Relaxed structures from a DFT study of one Ar atom in hydrogenated amorphous carbon (a-C:H) with 36% H (modelled as C96H54)

They can include metastable forms, forms that only their symmetry keeps from distorting, and reference structures, such as a clean host or a free molecule. Many lattices were held, and may come from another functional. Learned potentials proposed many of the starting structures, and made any amorphous part.

A cell of the film with one added Ar (1 Ar, 96 C and 54 H atoms), relaxed in r2SCAN+rVV10:
151
Lattice="10.2548 -0.0977 -0.2893 -0.0942 10.4037 0.2877 -0.2813 0.2827 10.4784" pbc="T T T"
C 7.503 5.328 -0.035
C 7.93 1.714 0.384
C 5.538 1.955 0.387
C 8.118 3.032 0.38
H 2.397 9.052 0.449
C 4.836 5.101 0.515
H 1.873 6.683 0.584
C 6.384 10.137 0.551
H 4.324 9.343 0.665
H 10.123 0.419 0.795
C 3.093 1.213 0.786
H 0.839 4.394 0.876
C 4.534 0.987 1.091
H 4.52 5.947 1.122
C 5.024 9.948 1.245
H 7.375 7.687 1.337
H 8.116 9.315 1.325
C 7.726 5.117 1.443
C 8.245 0.922 1.649
C 0.498 3.619 1.557
C 4.843 3.998 1.582
C 2.49 2.019 1.66
C 8.169 3.703 1.713
H 4.969 7.287 1.7
C 7.406 10.048 1.668
C 9.736 0.495 1.823
C 1.131 2.464 1.804
C 5.715 2.757 1.762
H 9.503 8.781 1.823
H 1.335 8.685 2.031
C 9.629 3.733 2.269
C 3.742 3.912 2.345
C 7.078 7.394 2.349
C 4.736 1.728 2.448
H 2.974 4.683 2.39
C 7.411 5.921 2.472
C 5.543 7.679 2.544
C 7.049 2.949 2.589
C 5.338 9.218 2.6
C 9.834 9.423 2.645
H 9.769 4.721 2.716
H 3.022 7.605 2.686
C 0.373 1.636 2.809
C 3.44 2.507 2.791
H 1.653 10.126 2.908
C 7.671 1.593 2.982
C 1.077 9.192 2.966
C 6.755 9.655 2.959
C 9.967 2.64 3.305
C 7.564 8.441 3.441
H 3.422 9.891 3.415
H 1.057 1.113 3.48
C 6.696 0.501 3.627
C 5.113 0.823 3.615
C 4.464 9.811 3.705
C 7.147 5.293 3.826
C 5.16 6.927 3.794
C 2.831 7.739 3.752
C 9.013 8.823 3.824
H 1.286 4.15 3.855
H 9.521 7.855 3.948
C 8.753 2.071 3.98
C 6.913 3.728 3.959
C 1.722 8.427 4.071
C 3.095 2.249 4.258
C 5.822 5.858 4.252
H 7.15 8.024 4.358
H 9.125 1.21 4.516
C 0.83 3.419 4.528
C 4.057 7.487 4.623
C 8.361 5.488 4.723
C 5.647 3.652 4.789
H 8.835 6.459 4.832
C 4.279 1.469 4.883
C 8.087 3.132 4.865
C 2.007 2.564 5.011
C 4.625 8.963 4.977
C 8.96 4.345 5.076
C 5.143 4.881 5.07
C 9.184 9.48 5.251
C 6.819 10.236 5.252
C 5.327 2.4 5.472
C 1.327 8.566 5.509
C 5.998 9.203 5.549
C 0.157 4.251 5.667
H 0.948 7.55 5.734
C 3.622 0.455 5.791
H 0.669 5.216 5.751
C 3.7 6.653 5.849
C 4.112 5.367 5.944
C 0.158 9.385 6.069
C 8.051 10.2 6.129
H 9.608 1.418 6.225
C 3.859 9.428 6.19
C 6.275 1.971 6.313
C 7.69 2.464 6.291
C 2.552 0.693 6.546
C 8.588 1.175 6.509
C 1.944 2.045 6.458
C 2.522 8.725 6.524
H 0.288 3.747 6.626
H 0.923 2.037 6.833
H 3.754 4.733 6.757
H 6.107 1.091 6.914
C 6.165 8.685 6.939
C 2.879 7.291 6.971
H 6.192 7.584 7
H 2.486 2.754 7.112
H 1.963 6.709 7.105
H 8.734 7.628 7.173
C 7.511 9.348 7.373
C 8.034 3.33 7.495
C 4.815 9.287 7.48
C 0.506 9.567 7.476
H 8.633 1.023 7.592
C 1.99 9.784 7.551
H 9.105 3.422 7.678
H 5.048 10.31 7.785
C 8.602 8.427 7.919
H 4.578 6.709 8.13
H 7.268 10.074 8.157
H 6.143 3.704 8.322
C 3.662 7.263 8.318
C 7.223 3.815 8.442
Ar 0.036 5.825 8.446
C -0.282 9.139 8.478
C 4.021 8.699 8.636
H 8.239 7.948 8.838
C 2.712 9.53 8.892
H 6.344 1.521 9.119
H 5.596 5.534 9.11
H 3.606 4.611 9.151
H 3.036 10.505 9.276
C 2.956 6.65 9.498
H 4.625 8.712 9.548
H 8.833 4.517 9.579
C 7.767 4.322 9.755
C 0.296 9.169 9.867
C 3.342 5.27 9.991
C 1.823 8.863 9.977
H 4.805 2.899 10.116
C 5.748 5.883 10.134
H 7.786 6.47 10.059
H 5.625 6.972 10.083
C 6.396 1.429 10.207
C 2.101 7.405 10.197
H 6.298 9.649 10.274
H 0.114 10.167 10.298
H 2.313 1.135 10.369
H 2.499 4.813 10.515
H -0.242 8.462 10.515

A cell of the film with one added Ar (1 Ar, 96 C and 54 H atoms), relaxed in r2SCAN+rVV10:
151
Lattice="10.2548 -0.0977 -0.2893 -0.0942 10.4037 0.2877 -0.2813 0.2827 10.4784" pbc="T T T"
H 2.613 0.79 -0.051
C 7.516 5.358 -0.032
C 7.94 1.75 0.386
C 5.55 1.978 0.389
C 8.155 3.067 0.372
H 2.399 8.952 0.439
C 4.842 5.114 0.492
H 1.8 6.607 0.501
C 6.399 10.163 0.552
H 4.335 9.374 0.662
H 10.137 0.456 0.803
C 3.107 1.21 0.816
H 0.861 4.418 0.905
C 4.552 1.008 1.103
H 4.5 5.965 1.081
C 5.038 9.972 1.246
H 7.385 7.711 1.336
H 8.128 9.344 1.329
C 7.738 5.142 1.445
C 0.523 3.65 1.595
C 4.859 4.025 1.575
C 8.253 0.953 1.653
C 2.505 2.036 1.675
C 8.19 3.73 1.714
H 4.981 7.304 1.694
C 7.417 10.076 1.671
C 9.744 0.527 1.829
C 1.15 2.491 1.839
C 5.733 2.784 1.761
H 9.512 8.813 1.821
H 1.345 8.734 2.022
C 9.642 3.763 2.289
C 3.759 3.94 2.338
C 7.087 7.417 2.348
H 2.988 4.708 2.378
C 4.757 1.756 2.453
C 7.421 5.945 2.473
C 5.552 7.7 2.539
C 7.064 2.975 2.588
C 5.348 9.239 2.598
C 9.84 9.455 2.643
H 9.773 4.75 2.742
H 3.021 7.632 2.671
C 0.38 1.662 2.831
C 3.462 2.537 2.791
H 1.657 10.163 2.919
C 7.681 1.617 2.988
C 1.083 9.228 2.962
C 6.763 9.679 2.96
C 9.973 2.669 3.323
C 7.572 8.465 3.44
H 3.43 9.914 3.407
H 1.05 1.132 3.508
C 6.703 0.522 3.633
C 5.123 0.843 3.618
C 2.831 7.764 3.738
C 4.471 9.832 3.702
C 7.154 5.317 3.827
C 5.163 6.947 3.786
C 9.019 8.853 3.822
H 1.286 4.191 3.875
H 9.53 7.886 3.949
C 8.758 2.097 3.994
C 6.92 3.753 3.957
C 1.724 8.453 4.061
C 5.825 5.879 4.248
C 3.107 2.271 4.251
H 7.159 8.046 4.356
H 9.128 1.24 4.539
C 0.839 3.45 4.543
C 4.053 7.504 4.611
C 8.366 5.513 4.728
C 5.648 3.67 4.779
H 8.838 6.483 4.837
C 4.283 1.484 4.88
C 8.085 3.158 4.869
C 2.02 2.586 5.001
C 4.626 8.979 4.973
C 8.963 4.37 5.085
C 5.14 4.898 5.056
C 9.186 9.512 5.249
C 6.819 10.251 5.257
C 5.324 2.421 5.467
C 1.325 8.59 5.498
C 5.999 9.216 5.547
C 0.159 4.271 5.693
H 0.941 7.575 5.718
C 3.63 0.468 5.793
H 0.668 5.238 5.795
C 3.682 6.661 5.828
C 4.097 5.376 5.92
C 0.16 9.411 6.064
C 8.047 10.219 6.137
C 3.862 9.437 6.19
H 9.593 1.437 6.287
C 6.265 2 6.317
C 7.675 2.504 6.291
C 1.928 2.043 6.427
C 2.557 0.704 6.545
C 8.561 1.205 6.534
C 2.518 8.736 6.515
H 0.283 3.756 6.648
H 0.889 1.999 6.732
H 3.732 4.736 6.725
H 6.098 1.118 6.916
C 6.166 8.682 6.931
C 2.862 7.295 6.952
H 6.19 7.581 6.978
H 2.402 2.765 7.116
H 1.936 6.722 7.099
H 8.76 7.598 7.154
C 7.519 9.333 7.368
C 8.002 3.421 7.459
C 4.815 9.281 7.482
C 0.506 9.579 7.472
C 1.989 9.792 7.548
H 8.562 1.052 7.616
H 9.055 3.666 7.557
H 5.05 10.3 7.798
C 8.614 8.4 7.898
H 4.568 6.695 8.097
H 7.285 10.041 8.171
C 3.653 7.246 8.294
H 6.145 3.609 8.421
C 7.213 3.828 8.46
C -0.281 9.129 8.467
C 4.013 8.679 8.631
H 8.251 7.919 8.814
C 2.702 9.508 8.889
H 6.357 1.542 9.12
H 3.65 4.58 9.124
H 5.623 5.555 9.097
Ar 0.531 2.46 9.219
H 3.018 10.473 9.302
C 2.931 6.602 9.448
H 8.857 4.589 9.521
H 4.612 8.686 9.547
C 7.797 4.364 9.745
C 0.287 9.148 9.859
C 3.358 5.239 9.955
C 1.803 8.811 9.951
H 4.811 2.918 10.119
C 5.76 5.905 10.124
H 7.792 6.508 10.073
H 5.634 6.993 10.071
C 2.04 7.336 10.126
C 6.41 1.454 10.208
H 6.312 9.673 10.276
H 0.119 10.142 10.3
H 2.527 4.761 10.479
H -0.259 8.441 10.5

A cell of the film with one added Ar (1 Ar, 96 C and 54 H atoms), relaxed in r2SCAN+rVV10:
151
Lattice="10.2548 -0.0977 -0.2893 -0.0942 10.4037 0.2877 -0.2813 0.2827 10.4784" pbc="T T T"
C 7.491 5.346 -0.034
C 7.916 1.737 0.373
C 5.526 1.967 0.378
C 8.122 3.054 0.363
H 1.808 6.545 0.409
H 2.412 8.893 0.423
C 4.815 5.098 0.475
C 6.38 10.151 0.541
H 4.32 9.356 0.648
H 10.123 0.465 0.802
C 3.075 1.219 0.786
H 0.795 4.372 0.849
C 4.521 0.998 1.083
H 4.458 5.947 1.059
C 5.017 9.961 1.233
H 7.371 7.689 1.325
H 8.119 9.332 1.319
C 7.688 5.115 1.442
C 8.232 0.946 1.643
C 0.473 3.624 1.565
C 4.828 4.01 1.562
C 2.474 2.026 1.663
C 8.148 3.707 1.708
H 4.967 7.291 1.679
C 7.403 10.063 1.659
C 9.726 0.537 1.827
C 1.118 2.479 1.824
C 5.701 2.769 1.754
H 9.548 8.849 1.816
Ar 0.142 6.698 1.982
H 1.447 9 2.037
C 9.598 3.731 2.278
C 3.726 3.925 2.324
C 7.069 7.4 2.337
C 4.724 1.741 2.44
H 2.953 4.692 2.359
C 7.378 5.921 2.466
C 5.535 7.689 2.526
C 7.031 2.957 2.583
H 3.012 7.672 2.649
C 5.332 9.228 2.585
C 9.84 9.481 2.653
C 0.355 1.666 2.83
C 3.428 2.522 2.785
H 9.715 4.692 2.761
C 6.748 9.666 2.947
C 7.654 1.605 2.979
C 1.093 9.319 3.022
H 1.623 10.267 3.166
C 9.943 2.656 3.316
C 7.561 8.453 3.427
H 3.418 9.902 3.394
H 1.018 1.151 3.519
C 6.685 0.51 3.62
C 5.103 0.832 3.606
C 2.817 7.774 3.718
C 4.457 9.821 3.691
C 7.126 5.301 3.821
C 5.142 6.935 3.771
C 9.008 8.852 3.812
H 1.26 4.175 3.869
H 9.525 7.89 3.936
C 8.732 2.082 3.985
C 6.895 3.738 3.955
C 1.715 8.461 4.059
C 5.797 5.864 4.237
C 3.081 2.264 4.254
H 7.152 8.035 4.345
H 9.1 1.222 4.524
C 0.81 3.44 4.543
C 4.034 7.495 4.591
C 8.339 5.502 4.718
C 5.627 3.657 4.777
H 8.811 6.474 4.824
C 4.266 1.476 4.875
C 8.065 3.144 4.866
C 1.995 2.579 5.012
C 5.109 4.884 5.043
C 4.614 8.969 4.96
C 8.938 4.361 5.08
C 9.175 9.497 5.242
C 6.808 10.24 5.244
C 5.311 2.407 5.466
C 1.315 8.573 5.493
C 5.989 9.204 5.533
C 0.134 4.27 5.687
H 0.935 7.556 5.709
C 3.615 0.459 5.783
H 0.64 5.239 5.778
C 3.656 6.651 5.802
C 4.062 5.364 5.897
C 0.15 9.394 6.055
C 8.039 10.205 6.124
H 9.59 1.424 6.245
C 3.85 9.428 6.176
C 6.257 1.985 6.314
C 7.673 2.48 6.292
C 2.548 0.696 6.543
C 8.565 1.185 6.515
C 1.935 2.049 6.457
C 2.509 8.727 6.505
H 0.262 3.765 6.647
H 3.69 4.729 6.703
H 0.914 2.037 6.831
H 6.088 1.103 6.913
C 2.855 7.287 6.934
C 6.158 8.674 6.918
H 6.183 7.573 6.968
H 2.474 2.755 7.115
H 1.93 6.718 7.097
H 8.755 7.592 7.176
C 7.508 9.328 7.358
C 8.023 3.362 7.484
C 4.809 9.275 7.466
C 0.499 9.572 7.459
C 1.983 9.782 7.539
H 8.594 1.031 7.598
H 9.094 3.497 7.647
H 5.043 10.294 7.781
C 8.607 8.407 7.905
H 4.586 6.695 8.05
H 7.267 10.043 8.153
H 6.14 3.696 8.349
C 3.666 7.235 8.259
C 7.219 3.837 8.441
C -0.287 9.142 8.46
C 4.013 8.668 8.611
H 8.247 7.942 8.831
C 2.702 9.492 8.875
H 6.333 1.535 9.11
H 3.661 4.553 9.096
H 5.603 5.566 9.087
H 3.016 10.454 9.296
C 2.941 6.58 9.396
H 8.844 4.582 9.537
H 4.612 8.67 9.528
C 7.78 4.357 9.742
C 0.301 9.188 9.841
C 3.352 5.217 9.916
C 1.803 8.785 9.923
H 4.795 2.909 10.107
C 5.739 5.9 10.118
H 7.775 6.5 10.088
H 5.616 6.989 10.082
C 2.032 7.304 10.057
C 6.387 1.443 10.197
H 0.201 10.212 10.237
H 6.293 9.663 10.264
H 2.29 1.125 10.378
H 2.507 4.744 10.424
H -0.275 8.547 10.514

A cell of the film with one added Ar (1 Ar, 96 C and 54 H atoms), relaxed in r2SCAN+rVV10:
151
Lattice="10.2548 -0.0977 -0.2893 -0.0942 10.4037 0.2877 -0.2813 0.2827 10.4784" pbc="T T T"
C 7.502 5.309 -0.005
C 7.907 1.742 0.436
C 5.516 2.013 0.44
C 8.14 3.049 0.426
H 2.319 8.976 0.402
C 4.837 5.101 0.523
H 1.947 6.608 0.569
C 6.327 10.206 0.617
H 4.284 9.409 0.71
H 10.097 0.493 0.794
C 3.074 1.267 0.836
H 0.846 4.457 0.956
C 4.509 1.045 1.147
H 4.479 5.964 1.084
C 4.982 10.008 1.303
H 7.328 7.712 1.406
H 8.063 9.359 1.411
C 7.721 5.136 1.479
C 0.496 3.673 1.622
C 4.842 4.04 1.63
C 8.222 0.953 1.694
C 2.478 2.075 1.712
H 4.96 7.308 1.732
C 7.358 10.093 1.721
C 9.722 0.533 1.831
C 5.708 2.8 1.817
C 8.173 3.726 1.762
H 9.484 8.826 1.778
C 1.121 2.512 1.854
H 1.294 8.639 1.991
C 9.624 3.769 2.33
C 3.736 3.963 2.387
H 2.964 4.731 2.413
C 7.053 7.42 2.402
C 4.724 1.777 2.499
C 7.398 5.943 2.507
C 7.047 2.979 2.637
C 5.524 7.707 2.581
C 5.308 9.253 2.641
C 9.828 9.451 2.606
H 3.022 7.579 2.662
C 0.362 1.664 2.842
C 3.432 2.559 2.843
H 9.754 4.753 2.788
H 1.652 10.127 2.777
C 1.073 9.202 2.904
C 7.663 1.621 3.031
C 6.725 9.69 3.003
C 9.962 2.666 3.355
H 1.046 1.123 3.499
C 7.559 8.475 3.47
H 3.398 9.943 3.46
C 6.677 0.535 3.667
C 5.102 0.861 3.657
C 2.831 7.759 3.721
C 4.441 9.851 3.743
C 5.147 6.949 3.82
C 9.024 8.862 3.798
H 1.282 4.175 3.919
C 7.145 5.317 3.865
H 9.53 7.892 3.935
C 8.749 2.099 4.029
C 6.913 3.755 4.007
C 1.74 8.477 4.025
C 3.092 2.281 4.307
C 5.814 5.884 4.285
H 7.184 8.055 4.402
H 9.126 1.246 4.572
C 0.826 3.44 4.588
C 4.033 7.508 4.622
C 5.646 3.677 4.828
C 8.364 5.51 4.754
H 8.854 6.473 4.829
C 4.285 1.501 4.923
C 8.083 3.154 4.916
C 4.616 8.987 4.989
C 2.004 2.582 5.064
C 8.954 4.369 5.129
C 5.123 4.903 5.086
C 9.231 9.566 5.189
C 6.814 10.245 5.269
C 5.329 2.428 5.513
C 1.364 8.653 5.461
C 5.998 9.203 5.538
C 0.149 4.271 5.733
H 0.94 7.655 5.695
C 3.663 0.483 5.841
H 0.661 5.237 5.826
C 3.645 6.662 5.825
C 4.06 5.378 5.925
C 0.219 9.509 5.993
C 8.071 10.185 6.101
C 3.891 9.447 6.218
C 7.69 2.468 6.332
H 9.598 1.385 6.351
C 6.271 1.99 6.354
C 1.953 2.056 6.507
H 8.993 7.712 6.545
C 2.543 8.76 6.514
C 2.594 0.717 6.596
C 8.555 1.15 6.553
H 0.274 3.763 6.691
H 3.685 4.742 6.729
H 6.098 1.101 6.945
H 0.931 2.019 6.878
H 6.172 7.51 6.889
C 6.197 8.611 6.885
C 2.846 7.308 6.95
H 1.904 6.766 7.109
H 2.473 2.776 7.165
C 7.612 9.174 7.258
C 0.545 9.593 7.419
C 8.047 3.33 7.535
C 8.756 8.169 7.514
C 4.867 9.244 7.489
H 8.514 0.969 7.632
C 2.021 9.806 7.554
H 9.118 3.456 7.705
H 5.141 10.249 7.819
H 4.576 6.668 8.045
H 8.453 7.334 8.146
H 7.486 9.805 8.135
C 3.669 7.221 8.275
C -0.215 8.936 8.31
H 6.159 3.667 8.387
C 7.237 3.799 8.491
C 4.048 8.648 8.627
C 2.738 9.483 8.885
H 3.702 4.54 9.142
H 5.611 5.551 9.125
H 6.311 1.561 9.174
H 3.056 10.437 9.321
C 2.983 6.566 9.444
H 8.853 4.548 9.587
H 4.629 8.642 9.556
C 0.311 8.886 9.726
C 7.789 4.319 9.793
C 1.841 8.762 9.919
C 3.386 5.202 9.961
Ar 7.896 8.547 10.041
H 7.798 6.408 10.065
H 5.648 6.973 10.117
H 4.784 2.96 10.175
C 5.759 5.882 10.156
C 2.152 7.319 10.165
C 6.363 1.481 10.263
H -0.11 8.038 10.267
H 6.16 9.745 10.321
H -0.037 9.789 10.253
H 2.295 1.174 10.423
H 2.536 4.728 10.459

A cell of the film (96 C and 54 H atoms), relaxed in r2SCAN+rVV10:
150
Lattice="10.2548 -0.0977 -0.2893 -0.0942 10.4037 0.2877 -0.2813 0.2827 10.4784" pbc="T T T"
C 7.509 5.343 -0.029
C 7.934 1.735 0.387
C 5.544 1.97 0.394
C 8.146 3.053 0.376
H 2.395 8.949 0.443
C 4.831 5.099 0.503
H 1.788 6.603 0.508
C 6.389 10.152 0.552
H 4.326 9.361 0.662
H 10.128 0.441 0.799
C 3.098 1.222 0.796
H 0.849 4.405 0.89
C 4.54 1 1.098
H 4.494 5.952 1.092
C 5.027 9.962 1.246
H 7.377 7.694 1.337
H 8.118 9.33 1.325
C 7.73 5.126 1.448
C 0.508 3.632 1.574
C 4.846 4.01 1.586
C 8.247 0.938 1.653
C 2.496 2.028 1.672
C 8.181 3.714 1.718
H 4.973 7.29 1.697
C 7.408 10.062 1.669
C 9.739 0.511 1.827
C 1.138 2.476 1.819
C 5.722 2.77 1.769
H 9.504 8.799 1.817
H 1.332 8.699 2.022
C 9.638 3.748 2.283
C 7.08 7.402 2.349
C 3.746 3.923 2.35
H 2.975 4.692 2.391
C 4.743 1.74 2.457
C 7.414 5.929 2.477
C 5.545 7.686 2.542
C 7.056 2.959 2.594
C 5.34 9.226 2.599
C 9.835 9.437 2.641
H 9.775 4.735 2.731
H 3.021 7.614 2.673
C 0.377 1.648 2.822
C 3.447 2.518 2.801
H 1.654 10.139 2.9
C 7.676 1.602 2.989
C 1.078 9.205 2.958
C 6.757 9.665 2.959
C 9.973 2.653 3.319
C 7.566 8.449 3.438
H 3.424 9.901 3.414
H 1.056 1.12 3.493
C 6.698 0.507 3.634
C 5.117 0.829 3.622
C 2.829 7.747 3.739
C 4.465 9.818 3.707
C 7.15 5.301 3.831
C 5.158 6.931 3.79
C 9.014 8.832 3.818
H 1.291 4.165 3.879
H 9.523 7.864 3.939
C 8.758 2.081 3.99
C 6.918 3.736 3.965
C 1.722 8.437 4.061
C 3.099 2.255 4.269
C 5.821 5.863 4.252
H 7.154 8.032 4.356
H 9.129 1.22 4.528
C 0.835 3.431 4.55
C 4.05 7.489 4.615
C 8.362 5.497 4.731
C 5.65 3.655 4.791
H 8.833 6.468 4.841
C 4.282 1.471 4.892
C 8.09 3.139 4.874
C 2.012 2.57 5.026
C 4.622 8.964 4.976
C 8.961 4.355 5.089
C 5.139 4.883 5.064
C 9.184 9.485 5.246
C 6.818 10.233 5.257
C 5.331 2.404 5.48
C 1.325 8.571 5.498
C 5.995 9.201 5.549
C 0.157 4.265 5.692
H 0.943 7.555 5.716
C 3.626 0.453 5.801
H 0.664 5.234 5.778
C 3.68 6.647 5.833
C 4.097 5.363 5.928
C 0.158 9.386 6.063
C 8.05 10.193 6.133
C 3.857 9.421 6.193
H 9.608 1.406 6.251
C 6.277 1.98 6.326
C 7.695 2.472 6.301
C 8.582 1.172 6.522
C 1.948 2.043 6.47
C 2.516 8.721 6.518
C 2.555 0.689 6.557
H 0.288 3.764 6.653
H 3.732 4.725 6.735
H 0.925 2.036 6.843
H 6.108 1.098 6.926
C 6.163 8.666 6.933
C 2.858 7.279 6.957
H 6.186 7.565 6.979
H 2.488 2.748 7.129
H 1.932 6.707 7.102
H 8.757 7.578 7.167
C 7.518 9.316 7.367
C 8.048 3.353 7.493
C 4.812 9.264 7.485
C 0.503 9.558 7.471
H 8.61 1.019 7.605
C 1.986 9.775 7.551
H 9.119 3.486 7.655
H 5.048 10.284 7.8
C 8.611 8.385 7.905
H 4.56 6.677 8.107
H 7.284 10.03 8.165
C 3.645 7.232 8.301
H 6.166 3.688 8.356
C 7.244 3.829 8.45
C -0.284 9.117 8.469
C 4.009 8.664 8.635
H 8.248 7.912 8.825
C 2.699 9.494 8.892
H 6.347 1.539 9.123
H 3.635 4.57 9.137
H 5.608 5.532 9.106
H 3.017 10.46 9.302
H 8.866 4.579 9.548
C 2.92 6.593 9.458
H 4.609 8.671 9.551
C 7.802 4.352 9.751
C 0.286 9.159 9.859
C 3.345 5.229 9.968
C 1.798 8.806 9.956
H 4.811 2.913 10.124
C 5.751 5.884 10.131
H 7.78 6.497 10.077
H 5.624 6.972 10.075
C 2.028 7.33 10.133
C 6.402 1.445 10.21
H 6.302 9.664 10.274
H 0.135 10.168 10.274
H 2.316 1.135 10.384
H 2.513 4.753 10.491
H -0.268 8.475 10.518

A cell of the film with one added Ar (1 Ar, 96 C and 54 H atoms), relaxed in r2SCAN+rVV10:
151
Lattice="10.7473 0.3536 -0.4012 0.3643 10.5451 0.0131 -0.4098 0.0125 10.3852" pbc="T T T"
C 9.971 5.803 -0.058
H 1.182 2.836 0
C 3.366 7.907 0.17
C 0.416 7.989 0.2
C 9.77 10.339 0.171
H 3.515 2.201 0.31
H 5.824 2.44 0.321
C 6.386 5.492 0.264
C 7.703 5.809 0.254
C 8.067 8.327 0.374
H 1.205 4.959 0.467
H 10.526 1.61 0.564
H 3.817 3.909 0.628
H 2.603 6.022 0.762
C 10.29 8.075 0.756
C 6.654 8.749 0.779
C 5.447 6.582 0.89
C 9.705 1.037 1.015
H 8.822 1.692 0.976
C 8.262 6.938 1.043
C 9.251 9.119 0.992
C 9.777 6.724 1.131
H 3.234 8.25 1.203
H 6.68 9.727 1.278
H 4.634 6.088 1.43
C 6.187 7.623 1.782
H 4.202 1.361 2.19
C 7.51 7.115 2.303
C 8.881 9.341 2.433
C 9.995 0.81 2.518
C 10.304 6.291 2.478
H 1.631 1.872 2.564
H 3.537 3.72 2.721
H 0.364 5.209 2.816
H 4.873 9.087 2.784
H 7.416 6.197 2.896
H 9.812 1.78 2.997
C 5.527 8.24 3.028
H 5.835 2.845 3.142
C 9.336 10.392 3.137
C 1.761 0.974 3.18
H 10.588 3.863 3.225
C 8.032 8.249 3.165
C 0.708 0.145 3.321
C 4.374 1.258 3.269
H 5.096 0.444 3.397
H 4.452 5.821 3.369
H 8.041 3.798 3.477
H 7.777 2.015 3.561
H 4.915 7.531 3.594
C 3.95 3.688 3.737
C 9.998 6.714 3.737
C 4.997 2.56 3.792
C 6.733 8.674 3.842
C 3.046 0.923 4.002
C 4.657 4.975 4.011
H 1.208 9.797 3.952
H 1.863 3.358 4.12
C 10.078 3.932 4.176
C 9.056 7.772 4.161
C 8.733 3.918 4.302
C 7.685 1.38 4.426
H 3.479 10.458 4.441
C 8.648 10.732 4.417
C 2.781 3.343 4.719
C 10.691 6.157 4.909
C 5.569 5.037 4.982
C 6.821 9.212 5.05
C 2.935 1.903 5.23
H 6.153 5.942 5.16
C 5.455 2.472 5.258
H 2.258 5.298 5.278
C 9.2 8.511 5.289
H 0.811 1.49 5.372
C 10.65 4.637 5.385
C 6.751 1.659 5.53
C 8.208 9.657 5.49
C 8.35 4.202 5.675
H 5.961 9.406 5.688
H 6.372 0.685 5.779
C 2.479 4.374 5.823
H 0.442 8.844 5.787
C 5.739 3.874 5.906
C 1.686 1.517 6.028
C 10.559 8.487 5.958
C 4.271 1.834 6.066
C 0.304 6.708 6.234
Ar 3.334 8.462 6.226
H 4.462 0.766 6.25
C 9.47 4.57 6.346
H 10.1 10.8 6.317
H 1.806 0.509 6.457
C 7.171 3.785 6.521
C 1.209 3.964 6.577
H 3.668 5.848 6.745
C 7.378 2.262 6.888
C 3.458 4.806 6.965
C 8.215 10.089 7.034
C 1.502 2.509 7.131
H 5.271 6.645 7.14
C 4.761 4.029 7.16
C 8.869 1.829 7.327
H 7.391 5.741 7.255
C 9.544 10.862 7.262
C 4.24 2.576 7.439
C 0.775 6.286 7.482
H 8.302 9.111 7.519
C 9.833 2.718 7.661
C 7.159 4.753 7.68
C 9.623 4.246 7.82
C 1.166 4.914 7.799
C 7.072 10.751 7.818
C 6.475 1.537 7.924
C -0.001 8.423 7.866
C 2.81 2.457 7.983
C 5.701 4.805 8.213
C 5.349 6.302 8.177
C 10.382 9.889 8.162
C 0.537 2.106 8.298
C 2.606 4.826 8.315
H 2.772 1.434 8.398
C 0.566 7.226 8.43
H 6.443 10.072 8.376
H 0.739 1.06 8.56
C 5.145 2.002 8.573
C 8.308 4.425 8.643
H 6.215 6.838 8.574
H 4.7 1.056 8.914
C 0.215 4.397 8.9
H 8.122 3.414 9.031
C 4.171 6.642 9.006
C 2.522 3.434 9.081
C 3.003 6.005 9.133
H 5.782 8.683 9.052
C 0.995 3.143 9.351
C 5.734 4.289 9.674
H 7.804 8.29 9.673
C 10.576 9.819 9.692
H 6.708 3.835 9.782
C 8.408 5.309 9.847
C 4.947 2.978 9.858
C 0.715 6.881 9.857
H 2.642 8.726 9.879
H 8.566 10.644 9.859
C 5.259 8.748 10.008
H 4.645 9.655 9.973
C 0.12 5.391 10.093
C 3.463 3.148 10.235
C 2.189 6.661 10.241
C 4.376 7.532 10.185
H 0.711 10.077 10.354
